Relaxed structures from a DFT study of Co on W's site at the 1/2⟨111⟩ 71° mixed dislocation in W (Im-3m)

They can include metastable forms and reference structures, such as a clean host or a free molecule. Learned potentials proposed many of the starting structures, and made any amorphous part.

The defect in the dipole's cell (CoW608, net moment 2.1 μB), relaxed in PBEsol with the first 426 atoms held:
609
Lattice="37.532 0 -0.4553 1.2473 31.2353 0.4388 0 0 8.1959" pbc="T T T"
W 36.922 8.81 -0.157
W 33.022 10.916 -0.154
W 36.726 13.341 -0.213
W 25.342 1.913 -0.13
W 33.29 2.059 -0.055
W 29.279 4.149 -0.1
W 21.42 4.219 -0.142
W 37.208 4.397 -0.07
W 25.363 6.362 -0.116
W 33.159 6.452 -0.11
W 17.566 6.561 -0.118
W 29.231 8.595 -0.12
W 21.526 8.669 -0.101
W 25.385 10.83 -0.106
W 17.797 11.057 -0.054
W 29.192 13.066 -0.135
W 21.614 13.177 -0.065
W 37.399 0.061 0.01
W 13.908 8.953 -0.039
W 6.756 9.249 0.12
W 10.371 11.446 0.058
W 2.994 11.273 0.212
W 26.29 24.372 0.174
W 22.369 26.709 0.159
W 22.564 31.059 0.244
W 3.523 6.744 0.343
W 26.559 28.706 0.284
W 30.724 26.583 0.443
W 30.574 30.956 0.372
W 3.838 2.419 0.469
W 34.691 28.949 0.456
W 7.907 4.784 0.565
W 35.304 20.107 0.642
W 34.958 24.601 0.555
W 20.04 2.066 0.737
W 11.978 2.424 0.666
W 35.546 11.012 0.735
W 35.432 15.554 0.689
W 31.661 17.626 0.715
W 31.445 22.164 0.694
W 27.98 1.911 0.811
W 24.043 4.155 0.781
W 31.907 4.207 0.823
W 16.131 4.413 0.751
W 27.957 6.356 0.797
W 20.171 6.474 0.792
W 35.771 6.537 0.798
W 12.288 6.76 0.789
W 24.091 8.611 0.802
W 31.803 8.641 0.783
W 16.423 8.842 0.838
W 27.934 10.818 0.79
W 20.313 10.959 0.836
W 24.13 13.098 0.822
W 31.718 13.124 0.751
W 27.919 15.289 0.785
W 24.166 17.601 0.849
W 27.91 19.725 0.782
W 35.968 2.169 0.872
W 12.826 11.303 0.92
W 20.399 15.504 0.876
W 24.369 22.143 0.865
W 9.076 9.259 1.008
W 1.271 26.945 0.972
W 5.451 11.428 1.072
W 1.678 13.475 1.123
W 1.591 18.018 1.079
W 25.101 26.576 1.12
W 21.138 28.942 1.104
W 1.912 8.925 1.174
W 25.244 30.956 1.188
W 2.36 4.516 1.311
W 6.277 6.861 1.318
W 29.261 28.708 1.277
W 33.258 31.059 1.315
W 2.561 0.18 1.399
W 6.558 2.53 1.437
W 29.542 24.377 1.395
W 33.459 26.722 1.402
W 37.383 29.07 1.386
W 37.806 20.226 1.523
W 33.908 22.313 1.539
W 37.581 24.701 1.46
W 14.682 2.297 1.61
W 10.719 4.663 1.593
W 34.229 13.221 1.635
W 37.92 15.684 1.569
W 34.142 17.763 1.59
W 30.37 19.81 1.641
W 22.698 1.971 1.667
W 30.627 1.967 1.747
W 26.66 4.128 1.707
W 18.784 4.309 1.671
W 34.549 4.293 1.742
W 22.768 6.404 1.702
W 30.556 6.389 1.712
W 14.949 6.658 1.708
W 26.66 8.584 1.707
W 18.968 8.748 1.732
W 34.368 8.715 1.682
W 30.483 10.849 1.685
W 22.843 10.88 1.731
W 26.659 13.057 1.709
W 30.436 15.331 1.663
W 26.661 17.521 1.716
W 26.745 21.979 1.705
W 11.452 9.096 1.848
W 15.3 11.17 1.795
W 19.111 13.28 1.779
W 22.894 15.396 1.759
W 22.994 19.936 1.793
W 7.911 11.514 1.931
W 23.532 24.479 1.924
W 4.376 9.074 2.019
W 4.16 13.613 1.998
W 23.842 28.814 2.048
W 19.877 31.177 2.043
W 0.517 11.131 2.072
W 27.912 26.455 2.149
W 27.909 30.916 2.146
W 0.861 6.637 2.158
W 31.981 28.82 2.245
W 35.952 31.177 2.249
W 1.129 2.289 2.257
W 5.096 4.655 2.27
W 36.144 26.841 2.329
W 9.261 2.533 2.429
W 36.43 22.428 2.415
W 32.297 24.494 2.371
W 17.369 2.176 2.541
W 9.531 6.867 2.54
W 36.726 13.341 2.519
W 32.94 15.429 2.542
W 36.627 17.897 2.471
W 32.826 19.965 2.501
W 25.342 1.913 2.602
W 29.279 4.149 2.632
W 21.42 4.219 2.59
W 13.451 4.529 2.555
W 25.363 6.362 2.616
W 33.159 6.452 2.622
W 17.566 6.561 2.614
W 29.231 8.595 2.612
W 21.526 8.669 2.631
W 36.922 8.81 2.575
W 25.385 10.83 2.626
W 33.022 10.916 2.578
W 29.192 13.066 2.597
W 25.4 15.314 2.639
W 29.167 17.53 2.582
W 29.065 21.989 2.593
W 37.399 0.061 2.742
W 33.29 2.059 2.677
W 37.208 4.397 2.662
W 13.908 8.953 2.693
W 17.797 11.057 2.678
W 21.614 13.177 2.667
W 21.683 17.723 2.705
W 25.449 19.793 2.655
W 10.371 11.446 2.79
W 2.529 29.18 2.769
W 6.756 9.249 2.852
W 2.994 11.273 2.944
W 2.88 15.809 2.904
W 26.289 24.372 2.905
W 22.369 26.709 2.891
W 26.559 28.706 3.016
W 22.564 31.059 2.976
W 3.523 6.744 3.075
W 30.574 30.956 3.104
W 3.838 2.419 3.201
W 30.724 26.583 3.175
W 34.69 28.949 3.188
W 7.907 4.784 3.297
W 34.958 24.601 3.287
W 11.978 2.424 3.398
W 35.432 15.554 3.421
W 31.661 17.626 3.447
W 35.304 20.107 3.374
W 31.445 22.164 3.426
W 27.98 1.911 3.543
W 20.04 2.066 3.469
W 24.043 4.155 3.513
W 16.131 4.413 3.483
W 27.957 6.356 3.529
W 20.171 6.474 3.524
W 35.771 6.537 3.53
W 12.288 6.76 3.521
W 24.091 8.611 3.534
W 31.803 8.641 3.515
W 27.934 10.818 3.522
W 35.546 11.012 3.467
W 31.718 13.124 3.483
W 27.919 15.289 3.517
W 27.909 19.725 3.514
W 35.968 2.169 3.604
W 31.907 4.207 3.555
W 16.423 8.842 3.57
W 20.313 10.959 3.568
W 24.13 13.098 3.554
W 20.399 15.504 3.608
W 24.166 17.601 3.581
W 24.369 22.143 3.597
W 9.076 9.259 3.741
W 12.826 11.303 3.652
W 1.271 26.945 3.704
W 5.451 11.428 3.804
W 1.591 18.018 3.811
W 21.138 28.942 3.835
W 1.912 8.925 3.906
W 1.678 13.475 3.855
W 25.101 26.576 3.852
W 25.244 30.956 3.92
W 2.36 4.516 4.043
W 6.277 6.861 4.05
W 29.261 28.708 4.009
W 33.258 31.059 4.047
W 2.561 0.18 4.131
W 29.542 24.378 4.127
W 33.459 26.722 4.134
W 37.383 29.07 4.118
W 6.558 2.53 4.169
W 37.581 24.701 4.192
W 14.682 2.297 4.342
W 10.719 4.663 4.325
W 37.92 15.684 4.301
W 34.142 17.763 4.322
W 37.806 20.226 4.255
W 33.908 22.313 4.271
W 22.698 1.971 4.399
W 26.66 4.128 4.439
W 18.784 4.309 4.403
W 22.768 6.404 4.434
W 30.556 6.389 4.444
W 14.949 6.658 4.44
W 26.66 8.584 4.439
W 34.368 8.715 4.414
W 30.483 10.849 4.417
W 26.659 13.057 4.441
W 34.229 13.221 4.367
W 30.436 15.331 4.395
W 26.661 17.521 4.448
W 30.37 19.81 4.373
W 26.745 21.979 4.436
W 30.627 1.967 4.479
W 34.549 4.293 4.474
W 18.968 8.748 4.464
W 22.843 10.88 4.463
W 15.3 11.17 4.526
W 19.111 13.28 4.511
W 22.894 15.396 4.491
W 22.995 19.936 4.525
W 11.452 9.096 4.58
W 7.911 11.514 4.663
W 4.16 13.613 4.73
W 23.532 24.479 4.656
W 4.376 9.074 4.751
W 0.517 11.131 4.804
W 23.842 28.814 4.78
W 19.877 31.177 4.775
W 0.861 6.637 4.89
W 27.912 26.455 4.881
W 27.908 30.916 4.878
W 1.129 2.289 4.989
W 5.096 4.655 5.002
W 31.981 28.82 4.977
W 35.952 31.177 4.981
W 36.43 22.428 5.147
W 32.297 24.494 5.102
W 36.144 26.841 5.061
W 9.261 2.533 5.161
W 36.627 17.897 5.203
W 32.826 19.965 5.233
W 25.342 1.913 5.334
W 17.369 2.176 5.273
W 21.42 4.219 5.322
W 13.451 4.529 5.287
W 25.363 6.362 5.348
W 17.566 6.561 5.346
W 9.53 6.866 5.272
W 29.231 8.595 5.344
W 36.922 8.81 5.307
W 33.022 10.916 5.31
W 29.192 13.066 5.329
W 36.726 13.341 5.251
W 32.94 15.429 5.274
W 29.167 17.53 5.314
W 29.065 21.989 5.325
W 33.29 2.059 5.409
W 29.279 4.149 5.364
W 37.207 4.397 5.394
W 33.159 6.452 5.354
W 21.526 8.669 5.363
W 13.908 8.953 5.425
W 25.385 10.83 5.358
W 17.797 11.057 5.41
W 21.614 13.177 5.399
W 25.4 15.314 5.371
W 21.683 17.723 5.437
W 25.449 19.793 5.387
W 37.399 0.061 5.474
W 10.371 11.446 5.522
W 2.529 29.18 5.501
W 6.756 9.249 5.584
W 2.88 15.809 5.636
W 26.29 24.372 5.637
W 22.369 26.709 5.623
W 2.994 11.273 5.676
W 26.559 28.706 5.748
W 22.564 31.059 5.708
W 3.523 6.744 5.807
W 30.574 30.956 5.836
W 3.838 2.419 5.933
W 30.724 26.583 5.907
W 34.69 28.949 5.92
W 7.907 4.784 6.029
W 34.958 24.601 6.019
W 11.978 2.424 6.13
W 35.304 20.107 6.106
W 20.04 2.066 6.201
W 24.043 4.155 6.245
W 16.131 4.413 6.215
W 31.803 8.641 6.246
W 35.546 11.012 6.199
W 31.718 13.124 6.215
W 27.919 15.289 6.249
W 35.432 15.554 6.153
W 31.661 17.626 6.179
W 27.909 19.725 6.246
W 31.445 22.164 6.158
W 27.98 1.911 6.275
W 35.968 2.169 6.336
W 31.907 4.207 6.287
W 27.957 6.356 6.261
W 20.171 6.474 6.256
W 35.771 6.537 6.262
W 12.288 6.76 6.253
W 24.091 8.611 6.266
W 16.423 8.842 6.302
W 27.934 10.818 6.254
W 20.313 10.959 6.3
W 24.13 13.098 6.286
W 20.399 15.504 6.34
W 24.166 17.601 6.313
W 24.369 22.143 6.329
W 12.826 11.303 6.384
W 1.271 26.945 6.436
W 9.076 9.26 6.472
W 5.451 11.428 6.536
W 1.591 18.018 6.543
W 1.912 8.925 6.638
W 1.678 13.475 6.587
W 25.101 26.576 6.584
W 21.138 28.942 6.567
W 29.261 28.708 6.741
W 25.244 30.956 6.652
W 2.36 4.516 6.775
W 6.277 6.861 6.782
W 33.258 31.059 6.779
W 2.561 0.18 6.863
W 6.558 2.53 6.901
W 29.542 24.377 6.859
W 37.581 24.701 6.924
W 33.459 26.722 6.866
W 37.383 29.07 6.85
W 37.92 15.684 7.033
W 37.806 20.226 6.987
W 33.908 22.313 7.003
W 22.698 1.971 7.132
W 14.682 2.297 7.074
W 18.784 4.309 7.135
W 10.719 4.663 7.057
W 34.368 8.715 7.146
W 30.483 10.849 7.149
W 34.229 13.221 7.099
W 30.436 15.331 7.127
W 34.142 17.763 7.054
W 30.37 19.81 7.105
W 30.627 1.967 7.211
W 26.66 4.128 7.171
W 34.549 4.293 7.206
W 22.768 6.404 7.166
W 30.556 6.389 7.176
W 14.949 6.658 7.172
W 26.66 8.584 7.171
W 18.968 8.748 7.196
W 22.843 10.88 7.195
W 26.659 13.057 7.173
W 19.111 13.28 7.243
W 22.894 15.396 7.223
W 26.661 17.521 7.18
W 26.745 21.979 7.169
W 11.452 9.096 7.312
W 15.3 11.17 7.259
W 22.995 19.936 7.257
W 7.911 11.514 7.395
W 23.532 24.479 7.388
W 4.376 9.074 7.483
W 0.517 11.131 7.536
W 4.16 13.613 7.462
W 23.842 28.814 7.512
W 19.877 31.177 7.507
W 0.861 6.637 7.622
W 27.912 26.455 7.613
W 27.909 30.916 7.61
W 1.129 2.289 7.721
W 5.096 4.655 7.734
W 31.981 28.82 7.709
W 35.952 31.177 7.713
W 32.297 24.494 7.835
W 36.144 26.841 7.793
W 9.261 2.532 7.893
W 36.627 17.897 7.935
W 36.43 22.428 7.879
W 17.369 2.176 8.005
W 13.451 4.529 8.019
W 9.531 6.866 8.004
W 32.94 15.429 8.006
W 29.167 17.53 8.046
W 32.826 19.965 7.965
W 25.4 15.314 8.103
W 25.449 19.793 8.119
W 29.065 21.989 8.057
W 21.683 17.723 8.169
W 2.529 29.18 8.234
W 2.88 15.809 8.368
W 6.654 13.71 0.131
W 7.912 0.321 0.568
W 15.942 0.06 0.671
W 16.619 13.395 0.892
W 16.706 17.963 0.935
W 20.519 20.07 0.919
W 9.16 13.719 0.997
W 12.926 15.848 0.955
W 9.165 18.187 1.004
W 5.343 20.393 1.029
W 12.965 20.385 0.968
W 1.454 22.524 1.032
W 16.846 22.491 0.982
W 9.19 22.654 0.99
W 20.87 24.581 1.006
W 5.269 24.849 1.002
W 13.037 24.81 0.995
W 17.033 26.927 1.043
W 9.162 27.106 1.007
W 5.194 29.271 0.968
W 13.121 29.263 1.046
W 5.386 15.909 1.051
W 10.575 0.28 1.526
W 15.42 15.738 1.838
W 19.199 17.848 1.822
W 11.655 13.641 1.864
W 7.904 15.955 1.929
W 11.691 18.148 1.891
W 15.502 20.282 1.878
W 7.891 20.424 1.924
W 19.393 22.397 1.876
W 4.021 22.598 1.931
W 11.729 22.628 1.903
W 15.644 24.763 1.923
W 7.868 24.879 1.916
W 3.916 27.031 1.891
W 11.778 27.078 1.932
W 7.843 29.323 1.903
W 4.105 18.116 1.963
W 19.687 26.825 1.962
W 15.778 29.171 1.978
W 5.247 0.281 2.342
W 13.254 0.178 2.469
W 14.136 13.518 2.74
W 17.909 15.622 2.723
W 10.42 15.929 2.806
W 14.202 18.072 2.776
W 6.632 18.176 2.849
W 18.02 20.185 2.768
W 10.44 20.416 2.815
W 21.91 22.286 2.753
W 6.601 22.644 2.831
W 14.286 22.57 2.811
W 18.251 24.676 2.831
W 2.663 24.786 2.824
W 10.461 24.87 2.826
W 6.544 27.089 2.814
W 10.479 29.323 2.843
W 6.654 13.71 2.863
W 2.801 20.323 2.868
W 14.393 27.009 2.852
W 18.45 29.061 2.905
W 7.912 0.32 3.3
W 15.941 0.06 3.404
W 16.619 13.395 3.624
W 9.161 13.72 3.728
W 12.927 15.847 3.687
W 16.707 17.962 3.667
W 9.168 18.193 3.739
W 20.518 20.07 3.651
W 12.974 20.365 3.72
W 16.84 22.491 3.717
W 9.168 22.655 3.743
W 20.869 24.58 3.737
W 5.267 24.849 3.734
W 13.048 24.828 3.748
W 9.167 27.1 3.742
W 5.195 29.27 3.7
W 5.386 15.91 3.783
W 5.341 20.392 3.761
W 1.454 22.524 3.765
W 17.033 26.928 3.776
W 13.122 29.263 3.779
W 10.575 0.28 4.258
W 11.655 13.641 4.596
W 15.419 15.739 4.57
W 19.199 17.848 4.554
W 11.691 18.147 4.624
W 15.502 20.283 4.61
W 19.395 22.397 4.608
W 7.869 24.88 4.648
W 3.915 27.031 4.623
W 7.842 29.325 4.635
W 7.904 15.953 4.66
W 4.105 18.116 4.695
W 7.892 20.423 4.656
W 4.023 22.598 4.663
W 11.73 22.629 4.652
W 15.644 24.762 4.654
W 19.687 26.825 4.695
W 11.776 27.078 4.664
W 15.777 29.169 4.709
W 5.247 0.281 5.074
W 13.255 0.179 5.201
W 14.137 13.516 5.472
W 17.909 15.621 5.455
W 10.421 15.93 5.538
W 14.206 18.064 5.511
W 18.019 20.185 5.5
W 21.911 22.286 5.485
W 6.545 27.088 5.546
W 6.654 13.71 5.595
W 6.633 18.177 5.581
W 2.8 20.324 5.6
W 10.448 20.435 5.568
W 6.594 22.644 5.566
W 14.265 22.571 5.564
W 18.25 24.676 5.563
W 2.662 24.786 5.556
W 10.472 24.851 5.579
W 14.398 27.015 5.588
W 18.45 29.062 5.637
W 10.48 29.321 5.576
W 7.912 0.32 6.032
W 15.941 0.06 6.136
W 16.619 13.395 6.356
W 12.925 15.848 6.42
W 16.706 17.963 6.4
W 20.519 20.07 6.383
W 16.846 22.491 6.445
W 5.195 29.271 6.432
W 9.161 13.72 6.46
W 5.386 15.91 6.515
W 9.165 18.187 6.467
W 5.343 20.392 6.493
W 12.972 20.369 6.452
W 1.454 22.524 6.497
W 9.172 22.656 6.475
W 20.869 24.58 6.47
W 5.27 24.849 6.467
W 13.045 24.825 6.48
W 17.032 26.926 6.507
W 9.163 27.106 6.471
W 13.121 29.262 6.511
W 10.575 0.281 6.99
W 11.655 13.64 7.328
W 15.42 15.737 7.301
W 19.199 17.848 7.286
W 15.498 20.285 7.342
W 19.395 22.397 7.341
W 7.904 15.953 7.393
W 4.105 18.116 7.427
W 11.691 18.151 7.356
W 7.896 20.426 7.388
W 4.021 22.598 7.394
Co 11.73 22.626 7.375
W 15.64 24.76 7.386
W 7.872 24.877 7.38
W 19.687 26.825 7.427
W 3.915 27.031 7.355
W 11.777 27.073 7.396
W 15.778 29.17 7.441
W 7.842 29.325 7.368
W 5.247 0.281 7.806
W 13.255 0.178 7.933
W 14.136 13.517 8.204
W 17.909 15.621 8.187
W 14.204 18.067 8.244
W 18.019 20.184 8.232
W 21.911 22.286 8.216
W 10.421 15.93 8.27
W 6.633 18.177 8.312
W 2.801 20.323 8.332
W 10.441 20.421 8.278
W 6.595 22.644 8.299
W 14.282 22.572 8.275
W 18.249 24.676 8.295
W 2.663 24.786 8.288
W 10.464 24.867 8.29
W 14.398 27.015 8.32
W 6.545 27.087 8.278
W 10.48 29.321 8.307
W 18.45 29.061 8.368
